Relaxed structures from a DFT study of these cases:
- N on O's site with added F near the interface of amorphous Al2O3 on amorphous InGaZnO4
- N on O's site near the interface of amorphous Al2O3 on amorphous InGaZnO4

They can include metastable forms and reference structures, such as a clean host or a free molecule. Learned potentials proposed many of the starting structures, and made any amorphous part.

A periodic cell (Al52FGa20In20NO157Zn20), relaxed in r2SCAN:
271
Lattice="11 0 0 0 11 0 0 0 25.6374" pbc="T T T"
Ga 8.321 3.752 0.334
O 7.595 9.479 0.259
O 0.299 9.913 0.265
In 2.587 3.943 0.512
Zn 6.951 0.254 0.667
Zn 3.578 0.524 0.676
O 5.73 7.183 0.743
Ga 5.709 5.287 1.108
O 8.98 5.324 1.137
In 3.58 7.488 1.113
In 9.433 9.078 1.086
O 5.866 3.22 1.199
In 10.959 6.13 1.188
O 1.391 7.71 1.181
O 3.853 5.367 1.353
O 3.114 2.19 1.639
O 9.115 2.652 1.615
O 3.376 9.793 1.592
Zn 0.018 2.883 1.659
O 0.446 0.962 1.764
Zn 1.5 9.64 1.858
O 0.951 4.468 2.203
O 5.855 0.274 2.351
O 8.842 10.591 2.488
Ga 5.83 2.102 2.591
O 9.685 7.538 2.575
O 6.405 5.519 2.9
Zn 8.475 5.809 2.999
Ga 10.414 0.285 3.115
O 4.291 7.669 3.124
Ga 2.876 2.002 3.43
Zn 8.887 2.848 3.516
O 0.451 9.717 3.526
In 4.321 9.85 3.475
O 7.19 2.071 3.841
O 1.088 6.688 3.789
O 4.621 2.654 3.914
Zn 4.991 4.665 3.993
Ga 1.357 4.835 4.004
Ga 10.791 7.978 4.002
O 2.966 0.333 4.128
In 7.417 10.901 4.136
O 9.389 4.518 4.268
In 6.056 7.288 4.287
O 1.65 2.959 4.354
Zn 2.908 7.09 4.354
O 6.077 9.352 4.435
O 10.124 1.442 4.513
O 3.216 5.142 4.616
O 7.959 6.837 4.98
Zn 1.674 10.219 5.043
O 3 8.832 5.166
Ga 5.732 2.383 5.529
O 8.807 10.027 5.468
O 6.177 4.199 5.553
Zn 0.167 2.865 5.67
O 10.691 8.094 5.818
O 0.861 4.818 5.927
O 6.619 0.86 5.955
In 8.303 4.928 5.966
O 5.061 6.781 6.103
In 2.814 3.987 6.426
In 9.785 0.496 6.522
O 4.181 2.298 6.644
In 8.683 8.191 6.559
Zn 0.279 6.442 6.732
O 0.823 10.701 6.706
O 9.756 2.59 7.05
In 3.929 8.279 6.956
Zn 2.791 0.844 7.223
O 1.544 2.441 7.191
Zn 5.664 5.327 7.324
O 9.4 6.245 7.384
O 4.204 10.35 7.41
O 1.747 7.562 7.565
O 7.028 8.739 7.687
In 6.373 10.775 7.677
O 7.448 4.353 7.787
Ga 0.777 9.176 7.774
O 4.014 4.478 8.099
O 8.454 0.365 8.172
In 8.103 2.494 8.531
Ga 4.431 2.643 8.616
O 10.115 8.995 8.605
O 6.093 1.825 8.694
In 0.251 2.977 8.782
Zn 8.544 5.438 9.02
O 4.266 8.191 9.034
O 3.378 1.098 9.193
O 5.942 6.037 9.211
O 2.011 9.65 9.152
Ga 3.938 10.075 9.39
O 0.005 1.042 9.475
Zn 2.17 7.55 9.515
In 6.379 8.07 9.554
O 9.459 3.77 9.666
O 5.849 10.267 9.79
O 1.652 3.914 9.979
In 9.418 10.922 10.047
Zn 1.67 0.353 10.131
Ga 9.894 7.895 10.119
Ga 4.579 5.274 10.157
O 8.257 6.978 10.197
O 4.505 3.419 10.415
O 0.403 6.934 10.396
Zn 6.17 1.139 10.562
O 8.088 1.499 10.59
O 3.096 6.352 10.71
Ga 2.835 3.02 11.165
O 9.254 9.271 11.253
N 3.436 9.447 11.424
F 0.715 10.049 11.427
In 1.089 5.289 11.557
O 2.153 1.426 11.662
In 9.163 2.851 11.739
Ga 4.13 7.514 11.847
O 5.342 5.971 11.927
Zn 7.439 6.272 11.963
O 5.779 8.511 12.069
O 5.226 1.185 12.219
O 10.971 3.586 12.289
O 8.129 4.567 12.4
Zn 4.985 10.309 12.389
O 2.767 4.244 12.538
O 10.078 1.028 12.733
Ga 1.939 9.254 12.698
Ga 0.895 1.257 12.959
Ga 9.641 8.958 13.037
Zn 4.373 4.829 13.306
O 8.2 7.711 13.254
O 0.392 8.282 13.307
O 3.152 7.769 13.402
O 0.492 5.609 13.584
Ga 5.929 2.022 13.661
O 7.779 2.188 13.735
Ga 6.633 8.461 13.821
O 1.635 10.72 13.807
O 5.869 3.832 13.944
Al 0.078 3.966 14.089
Al 7.742 4.069 14.051
O 6.263 10.244 14.064
O 0.939 2.41 14.361
Al 0.576 7.013 14.545
O 9.483 9.957 14.562
In 9.339 1.11 14.767
O 9.423 3.779 14.838
O 7.428 5.584 15.033
O 4.091 5.732 15.162
Al 3.575 7.534 15.181
O 5.681 7.635 15.226
O 5.346 1.49 15.382
O 3.225 9.32 15.489
Al 1.866 10.455 15.511
O 1.948 6.798 15.586
O 10.183 7.268 15.578
Al 6.265 10.995 15.662
O 3.064 3.407 15.825
Al 5.771 5.752 15.797
O 0.675 4.267 15.999
Al 2.426 5.076 16.027
Al 8.614 6.526 16.024
Al 9.818 9.002 16.031
Al 1.417 2.494 16.105
O 7.893 0.369 16.222
O 2.23 0.928 16.346
O 8.157 8.283 16.329
Al 4.593 2.788 16.423
O 0.473 9.692 16.367
O 10.52 1.89 16.512
Al 9.799 3.598 16.671
O 5.704 4.168 16.749
O 5.61 9.814 16.776
Al 6.493 8.244 16.979
Al 3.96 9.367 17.101
O 8.051 2.88 17.233
O 8.946 5.192 17.168
O 4.01 7.622 17.243
O 6.663 6.411 17.356
Al 7.26 4.416 17.597
Al 7.927 1.224 17.774
O 2.499 5.285 17.801
O 4.285 1.978 17.945
O 2.799 10.196 18.001
O 1.549 2.606 18.057
Al 1.016 9.627 18.111
Al 2.648 1.055 18.213
Al 2.807 6.933 18.364
O 10.32 3.547 18.492
O 1.381 7.952 18.506
O 6.486 0.622 18.598
O 10.211 9.136 18.593
Al 10.876 1.818 18.666
Al 1.196 4.335 18.658
O 6.793 8.54 18.715
O 9.294 0.844 18.816
O 0.851 0.25 18.858
O 0.14 5.756 18.949
Al 9.459 5.069 19.224
Al 7.225 6.834 19.164
O 7.482 4.796 19.32
O 8.971 6.865 19.323
Al 10.723 7.467 19.263
Al 5.12 1.595 19.499
Al 6.345 10.082 19.638
Al 9.428 10.299 19.692
O 4.688 9.353 19.895
O 3.358 0.981 19.96
O 3.474 6.763 19.979
O 1.93 4.245 20.346
O 5.964 6.438 20.354
O 0.446 1.953 20.47
O 5.993 2.889 20.466
O 7.911 10.062 20.512
Al 0.944 0.221 20.747
Al 6.167 4.687 20.81
O 5.655 0.446 20.873
Al 4.882 7.818 20.853
O 2.061 9.784 20.881
Al 3.763 10.504 20.928
O 9.755 4.731 20.958
O 0.122 7.513 21.004
Al 2.959 5.507 21.082
O 10.393 10.418 21.123
Al 1.326 3.018 21.494
O 4.388 4.636 21.692
Al 6.608 1.709 21.832
Al 0.033 5.801 21.821
Al 1.684 8.197 21.814
O 6.216 8.573 21.881
O 3.568 8.169 22.097
O 1.785 6.278 22.155
Al 7.576 9.593 22.188
O 8.278 2.365 22.269
O 7.198 4.894 22.329
Al 8.876 4.211 22.419
O 2.71 2.477 22.533
O 1.004 0.487 22.556
O 0.435 3.986 22.644
O 3.902 10.934 22.751
Al 4.158 3.403 22.947
Al 10.605 10.251 22.909
O 7.008 0.115 23.044
O 9.076 9.089 23.032
O 5.635 2.448 23.145
O 9.779 5.964 23.103
Al 2.495 0.853 23.309
O 0.773 8.87 23.306
Al 4.163 7.915 23.705
Al 6.602 5.777 23.758
O 5.03 6.431 23.756
Al 9.278 7.477 23.805
Al 5.368 10.811 23.76
Al 8.707 1.717 23.886
O 10.011 0.539 24.217
O 9.33 3.55 24.228
Al 0.119 3.927 24.344
O 7.602 7.161 24.286
O 5.317 9.146 24.396
O 4.076 3.493 24.713
O 2.821 8.02 24.814
O 2.171 0.524 24.971
Al 5.731 2.659 25.038
Al 1.052 8.391 25.045
O 6.718 4.601 25.127
O 5.212 0.83 25.229
O 7.519 1.959 25.202
O 1.004 5.146 25.233
O 10.285 7.66 25.261
Al 6.56 8.221 25.267
O 0.614 2.574 25.361
Al 0.469 0.742 25.521

A periodic cell (Al52FGa20In20NO157Zn20), relaxed in r2SCAN:
271
Lattice="11 0 0 0 11 0 0 0 25.6374" pbc="T T T"
Ga 8.296 3.726 0.322
O 7.569 9.454 0.263
O 0.274 9.902 0.257
In 2.554 3.911 0.503
Zn 6.921 0.227 0.658
Zn 3.534 0.506 0.654
O 5.699 7.178 0.775
Ga 5.666 5.256 1.068
O 8.95 5.304 1.115
In 10.931 6.112 1.142
In 3.521 7.46 1.131
In 9.417 9.062 1.074
O 5.812 3.17 1.176
O 1.353 7.701 1.168
O 3.817 5.343 1.331
O 3.079 2.164 1.641
O 9.093 2.639 1.606
O 3.343 9.782 1.571
Zn 10.998 2.873 1.685
O 0.401 0.944 1.767
Zn 1.469 9.632 1.862
O 0.913 4.483 2.211
O 5.826 0.212 2.373
O 9.717 7.501 2.527
O 8.816 10.547 2.502
Ga 5.768 2.062 2.572
O 6.365 5.45 2.844
Zn 8.49 5.767 2.981
Ga 10.394 0.242 3.134
O 4.201 7.678 3.141
Ga 2.827 1.982 3.435
Zn 8.846 2.808 3.506
O 0.465 9.703 3.549
In 4.251 9.842 3.468
O 7.143 2.039 3.803
O 1.192 6.733 3.826
O 4.584 2.614 3.912
Zn 4.961 4.627 3.981
Ga 1.37 4.875 4.004
Ga 10.821 7.944 3.955
O 2.892 0.306 4.11
In 6.042 7.25 4.079
In 7.339 10.878 4.123
O 1.631 2.986 4.346
O 9.369 4.47 4.268
O 10.092 1.434 4.501
O 3.22 5.138 4.644
Zn 2.964 7.109 4.603
O 5.963 9.323 4.568
O 7.925 6.8 4.812
Zn 1.68 10.195 5.144
O 3.095 8.884 5.332
O 8.725 10.024 5.432
Ga 5.735 2.377 5.516
O 6.187 4.185 5.501
Zn 0.133 2.874 5.646
O 10.548 8.007 5.734
O 0.825 4.83 5.938
In 8.241 4.906 5.93
O 6.68 0.894 5.976
O 5.155 6.781 5.969
In 2.781 3.954 6.417
In 8.545 8.162 6.38
In 9.72 0.492 6.483
O 4.221 2.334 6.661
Zn 0.142 6.44 6.74
O 0.628 10.603 6.673
In 4.637 8.608 6.754
O 9.75 2.594 7.057
O 1.513 2.392 7.159
Zn 5.651 5.407 7.293
O 9.217 6.297 7.343
Zn 2.813 0.891 7.496
O 6.878 8.768 7.572
O 4.363 10.552 7.574
O 1.46 7.54 7.702
O 7.394 4.339 7.769
In 6.465 10.923 7.785
Ga 0.798 9.248 7.934
O 4.014 4.604 8.005
O 8.518 0.376 8.222
In 8.166 2.535 8.567
Ga 4.564 2.852 8.552
O 6.152 1.884 8.727
In 0.265 3.02 8.767
O 4.295 8.111 8.828
O 2.161 10.167 8.85
O 10.19 9.127 8.86
Zn 8.423 5.506 9.024
O 6.112 6.095 9.233
O 3.311 1.675 9.331
Zn 2.351 7.066 9.254
Ga 3.96 9.844 9.452
In 6.483 8.132 9.591
O 0.019 1.191 9.704
O 9.459 3.854 9.665
O 5.895 10.24 9.842
O 1.665 4.028 9.911
In 9.492 10.917 10.121
Zn 1.74 0.448 10.21
Ga 4.862 5.353 10.345
O 8.346 7.055 10.26
Ga 10.032 7.929 10.29
O 4.743 3.546 10.395
O 0.505 6.899 10.488
Zn 6.177 1.23 10.586
O 8.118 1.504 10.614
O 3.295 6.37 10.703
Ga 2.96 2.988 10.876
F 0.861 9.892 11.267
O 9.321 9.303 11.41
N 3.517 9.475 11.38
In 1.13 5.235 11.602
O 2.199 1.516 11.7
In 9.203 2.856 11.737
Ga 4.195 7.572 11.886
Zn 7.59 6.325 12.043
O 5.453 6.017 12.063
O 5.872 8.516 12.065
O 5.255 1.206 12.229
O 10.991 3.58 12.345
O 2.878 4.193 12.365
O 8.167 4.567 12.421
Zn 5.037 10.324 12.366
Ga 1.987 9.237 12.67
O 10.121 1.008 12.771
Ga 0.931 1.336 12.966
Ga 9.681 8.992 13.186
Zn 4.377 4.787 13.311
O 8.261 7.71 13.372
O 3.163 7.772 13.399
O 0.431 8.303 13.359
O 0.598 5.599 13.649
Ga 5.96 2.019 13.679
O 1.674 10.735 13.746
O 7.812 2.191 13.762
Ga 6.662 8.462 13.844
O 5.888 3.826 13.964
Al 0.087 3.982 14.143
Al 7.759 4.065 14.067
O 6.29 10.247 14.066
O 0.954 2.433 14.403
Al 0.613 7.035 14.592
O 9.521 9.956 14.722
In 9.362 1.092 14.8
O 9.436 3.808 14.872
O 7.439 5.578 15.051
O 4.094 5.726 15.148
Al 3.597 7.54 15.176
O 5.683 7.628 15.228
O 5.343 1.479 15.383
O 3.272 9.339 15.47
Al 1.906 10.468 15.456
O 1.981 6.822 15.637
O 10.228 7.271 15.645
Al 6.274 10.992 15.665
O 3.07 3.416 15.832
Al 5.774 5.743 15.792
Al 2.441 5.088 16.045
Al 8.646 6.525 16.01
Al 1.432 2.499 16.133
O 0.684 4.274 16.055
O 7.88 0.399 16.237
Al 9.859 8.993 16.227
O 2.248 0.926 16.337
O 0.57 9.674 16.347
Al 4.598 2.784 16.418
O 8.16 8.248 16.362
O 10.526 1.893 16.54
Al 9.795 3.603 16.697
O 5.704 4.159 16.742
O 5.639 9.806 16.781
Al 6.494 8.22 16.991
Al 3.985 9.376 17.087
O 8.941 5.204 17.19
O 8.05 2.897 17.258
O 4.019 7.635 17.251
O 6.624 6.39 17.38
Al 7.247 4.437 17.601
Al 7.911 1.24 17.785
O 2.515 5.286 17.82
O 4.292 1.982 17.944
O 2.849 10.209 18.012
O 1.559 2.596 18.064
Al 1.088 9.636 18.07
Al 2.668 1.06 18.207
Al 2.811 6.942 18.365
O 10.155 9.124 18.416
O 10.326 3.544 18.505
O 1.382 7.969 18.522
O 6.479 0.622 18.608
Al 10.873 1.805 18.645
Al 1.186 4.335 18.642
O 6.784 8.528 18.727
O 0.847 0.225 18.838
O 9.29 0.833 18.803
O 0.131 5.763 18.912
Al 9.451 5.076 19.211
Al 7.213 6.824 19.177
Al 10.718 7.464 19.227
O 7.473 4.803 19.329
O 8.965 6.878 19.332
Al 5.117 1.594 19.5
Al 6.338 10.073 19.637
Al 9.419 10.27 19.632
O 4.684 9.347 19.903
O 3.357 0.987 19.959
O 3.461 6.762 19.985
O 1.897 4.243 20.343
O 5.952 6.432 20.372
O 0.432 1.926 20.451
O 5.985 2.885 20.466
O 7.915 10.057 20.494
Al 0.937 0.196 20.721
Al 6.155 4.681 20.813
O 5.647 0.439 20.877
O 9.746 4.733 20.941
Al 4.87 7.813 20.86
O 2.07 9.777 20.872
Al 3.763 10.508 20.923
O 0.118 7.514 20.971
Al 2.939 5.498 21.077
O 10.404 10.345 21.06
Al 1.293 3.005 21.478
O 4.366 4.622 21.69
Al 6.596 1.705 21.829
Al 0.013 5.804 21.803
Al 1.68 8.188 21.8
O 6.207 8.578 21.88
O 1.76 6.266 22.148
O 3.557 8.148 22.105
Al 7.57 9.593 22.172
O 8.266 2.352 22.257
O 7.189 4.878 22.329
Al 8.875 4.2 22.408
O 0.972 0.466 22.528
O 2.676 2.461 22.519
O 0.388 3.955 22.633
O 3.882 10.927 22.747
Al 4.129 3.382 22.936
Al 10.591 10.227 22.875
O 7.001 0.106 23.045
O 9.063 9.078 23.012
O 5.611 2.431 23.138
O 9.758 5.959 23.084
Al 2.461 0.835 23.29
O 0.763 8.858 23.289
Al 4.139 7.891 23.715
Al 6.588 5.757 23.755
O 5.018 6.414 23.776
Al 9.251 7.466 23.791
Al 5.352 10.787 23.75
Al 8.679 1.692 23.874
O 9.991 0.522 24.196
O 9.303 3.535 24.224
Al 0.094 3.897 24.338
O 7.581 7.143 24.29
O 5.296 9.126 24.392
O 4.042 3.461 24.703
O 2.796 8 24.816
O 2.131 0.514 24.951
Al 5.699 2.627 25.027
Al 1.03 8.385 25.033
O 6.688 4.578 25.125
O 5.19 0.798 25.227
O 7.495 1.935 25.194
O 0.986 5.121 25.21
O 10.265 7.651 25.236
Al 6.527 8.196 25.272
O 0.585 2.559 25.374
Al 0.433 0.728 25.52

A periodic cell (Al52FGa20In20NO157Zn20), relaxed in r2SCAN:
271
Lattice="11 0 0 0 11 0 0 0 25.6374" pbc="T T T"
Ga 8.314 3.744 0.339
O 7.604 9.485 0.276
O 0.298 9.918 0.275
In 2.588 3.947 0.52
Zn 6.928 0.252 0.656
Zn 3.581 0.523 0.675
O 5.734 7.184 0.739
Ga 5.714 5.29 1.117
O 8.989 5.316 1.127
In 3.586 7.495 1.117
In 9.438 9.082 1.113
O 5.881 3.222 1.207
In 10.965 6.13 1.18
O 1.396 7.711 1.178
O 3.858 5.373 1.36
O 3.119 2.19 1.635
O 9.102 2.648 1.629
O 3.386 9.787 1.588
Zn 0.006 2.879 1.666
O 0.442 0.962 1.779
Zn 1.512 9.641 1.859
O 0.952 4.461 2.198
O 5.845 0.275 2.331
Ga 5.852 2.092 2.595
O 9.705 7.52 2.581
O 8.871 10.558 2.561
O 6.424 5.527 2.906
Zn 8.491 5.792 2.993
O 4.334 7.679 3.125
Ga 10.444 0.281 3.158
Ga 2.901 1.996 3.428
Zn 8.901 2.816 3.541
O 0.48 9.704 3.533
In 4.371 9.862 3.457
O 1.13 6.683 3.773
O 7.198 2.042 3.861
O 4.643 2.653 3.914
Zn 5.017 4.665 4.005
Ga 1.377 4.827 3.992
Ga 10.823 7.957 4
O 2.998 0.326 4.122
In 7.489 10.902 4.225
O 1.672 2.949 4.349
O 9.384 4.505 4.261
In 6.101 7.303 4.299
Zn 2.947 7.088 4.352
O 6.121 9.369 4.437
O 10.126 1.424 4.558
O 3.235 5.138 4.609
O 7.994 6.855 5.013
Zn 1.712 10.199 5.03
O 3.045 8.824 5.173
Ga 5.747 2.366 5.537
O 6.195 4.184 5.562
O 8.847 10.051 5.606
Zn 0.165 2.83 5.658
O 10.744 8.076 5.814
O 0.858 4.795 5.901
O 6.668 0.876 6.016
In 8.317 4.933 5.966
O 5.093 6.766 6.098
In 2.813 3.971 6.399
O 4.171 2.279 6.618
In 8.745 8.189 6.635
In 9.842 0.469 6.716
Zn 0.312 6.416 6.728
O 0.899 10.685 6.716
In 3.98 8.266 6.961
O 9.757 2.586 7.079
Zn 2.792 0.819 7.185
O 1.541 2.438 7.186
Zn 5.673 5.316 7.328
O 9.438 6.205 7.38
O 4.25 10.338 7.407
O 1.812 7.511 7.553
O 7.035 8.73 7.722
Ga 0.821 9.114 7.724
In 6.433 10.775 7.735
O 7.454 4.366 7.793
O 4.01 4.467 8.078
O 8.472 0.367 8.347
In 8.089 2.505 8.543
O 10.141 8.876 8.472
Ga 4.401 2.64 8.587
O 6.069 1.846 8.676
In 0.251 2.999 8.769
Zn 8.544 5.463 9.014
O 4.285 8.19 9.053
O 2.023 9.627 9.139
O 3.363 1.087 9.159
O 5.937 6.037 9.217
O 10.973 1.031 9.391
Ga 3.94 10.081 9.352
Zn 2.174 7.536 9.518
In 6.385 8.081 9.589
O 9.47 3.808 9.667
O 5.813 10.303 9.845
O 1.637 3.926 9.986
Zn 1.647 0.366 10.052
Ga 9.901 7.942 10.07
Ga 4.583 5.262 10.166
O 8.268 6.997 10.196
In 9.433 0.141 10.396
O 4.484 3.403 10.409
O 0.4 6.963 10.411
Zn 6.08 1.236 10.555
O 7.98 1.665 10.642
O 3.09 6.328 10.709
Ga 2.814 3.027 11.176
O 9.237 9.281 11.235
N 3.409 9.39 11.423
F 0.69 10.062 11.375
O 2.132 1.417 11.617
In 1.086 5.302 11.563
In 9.134 3 11.715
Ga 4.128 7.501 11.841
O 5.33 5.956 11.927
Zn 7.415 6.324 11.963
O 5.8 8.489 12.057
O 5.185 1.182 12.236
O 10.99 3.549 12.305
Zn 5.006 10.296 12.3
O 8.119 4.643 12.447
O 10.029 0.988 12.51
O 2.733 4.223 12.57
Ga 1.907 9.254 12.661
Ga 0.842 1.252 12.874
Ga 9.624 8.941 13.02
Zn 4.359 4.814 13.308
O 8.192 7.721 13.275
O 0.376 8.28 13.287
O 3.144 7.761 13.393
O 0.41 5.609 13.563
Ga 5.934 2.003 13.662
O 7.791 2.196 13.729
Ga 6.616 8.473 13.824
O 1.585 10.723 13.764
O 5.859 3.813 13.943
Al 0.045 3.958 14.1
Al 7.711 4.083 14.071
O 6.275 10.256 14.052
O 0.728 2.281 14.38
Al 0.545 7.01 14.527
O 9.497 9.999 14.521
In 9.36 1.142 14.738
O 9.388 3.78 14.858
O 7.399 5.596 15.047
O 4.074 5.729 15.16
Al 3.55 7.535 15.173
O 5.658 7.643 15.223
O 5.353 1.49 15.387
O 3.185 9.325 15.469
Al 1.829 10.464 15.471
O 1.924 6.782 15.553
O 10.16 7.291 15.563
Al 6.274 10.996 15.656
O 3.038 3.381 15.781
Al 5.746 5.771 15.808
O 0.678 4.25 15.931
Al 2.416 5.062 16
Al 8.595 6.543 16.02
Al 9.794 9.031 16.001
Al 1.374 2.477 16.098
O 7.905 0.377 16.213
O 2.2 0.922 16.331
O 8.136 8.307 16.309
Al 4.576 2.789 16.408
O 0.445 9.71 16.355
O 10.484 1.898 16.565
Al 9.745 3.593 16.69
O 5.675 4.182 16.753
O 5.589 9.822 16.76
Al 6.475 8.259 16.976
Al 3.933 9.38 17.073
O 8.019 2.893 17.245
O 8.926 5.206 17.166
O 3.979 7.63 17.219
O 6.644 6.428 17.36
Al 7.232 4.435 17.604
Al 7.917 1.228 17.769
O 2.474 5.285 17.776
O 4.264 1.986 17.933
O 1.534 2.618 18.041
O 2.789 10.203 17.998
Al 1 9.639 18.099
Al 2.63 1.06 18.205
Al 2.786 6.934 18.349
O 10.307 3.566 18.494
O 1.365 7.96 18.485
O 6.471 0.628 18.585
O 10.204 9.152 18.603
Al 10.856 1.827 18.653
Al 1.185 4.34 18.665
O 6.78 8.556 18.708
O 0.841 0.262 18.849
O 9.273 0.856 18.829
O 0.134 5.768 18.953
Al 9.448 5.087 19.228
Al 7.214 6.852 19.168
O 7.47 4.815 19.322
O 8.961 6.881 19.319
Al 10.715 7.482 19.262
Al 5.106 1.608 19.49
Al 6.333 10.096 19.636
Al 9.415 10.31 19.699
O 4.68 9.363 19.9
O 3.346 0.991 19.953
O 3.458 6.767 19.964
O 1.927 4.249 20.344
O 5.952 6.452 20.355
O 0.438 1.965 20.46
O 5.982 2.903 20.457
O 7.898 10.064 20.512
Al 0.933 0.232 20.743
Al 6.157 4.701 20.813
O 5.647 0.462 20.865
Al 4.869 7.828 20.853
O 2.05 9.793 20.879
Al 3.749 10.516 20.923
O 9.745 4.746 20.959
O 0.114 7.526 21.003
Al 2.95 5.517 21.078
O 10.382 10.434 21.127
Al 1.319 3.022 21.494
O 4.38 4.649 21.692
Al 6.6 1.723 21.826
Al 0.023 5.813 21.822
Al 1.674 8.206 21.814
O 6.202 8.582 21.887
O 3.558 8.168 22.096
O 1.775 6.283 22.152
Al 7.569 9.598 22.19
O 8.272 2.373 22.266
O 7.192 4.905 22.33
Al 8.871 4.219 22.422
O 2.705 2.487 22.535
O 1 0.501 22.551
O 0.423 3.988 22.642
O 3.893 10.94 22.746
Al 4.152 3.416 22.95
Al 10.599 10.262 22.911
O 7.001 0.123 23.039
O 9.069 9.097 23.033
O 5.631 2.463 23.14
O 9.774 5.974 23.107
Al 2.489 0.862 23.311
O 0.768 8.881 23.308
Al 4.164 7.924 23.704
Al 6.601 5.785 23.763
O 5.028 6.438 23.754
Al 9.276 7.487 23.811
Al 5.362 10.817 23.753
Al 8.704 1.723 23.882
O 10.007 0.543 24.218
O 9.325 3.553 24.228
Al 0.117 3.924 24.346
O 7.6 7.169 24.29
O 5.32 9.155 24.399
O 4.075 3.502 24.717
O 2.823 8.03 24.814
O 2.166 0.527 24.972
Al 5.73 2.67 25.037
Al 1.052 8.399 25.047
O 6.714 4.604 25.128
O 5.205 0.84 25.217
O 7.516 1.962 25.199
O 1.009 5.143 25.227
O 10.284 7.669 25.267
Al 6.564 8.232 25.273
O 0.602 2.573 25.369
Al 0.466 0.743 25.532
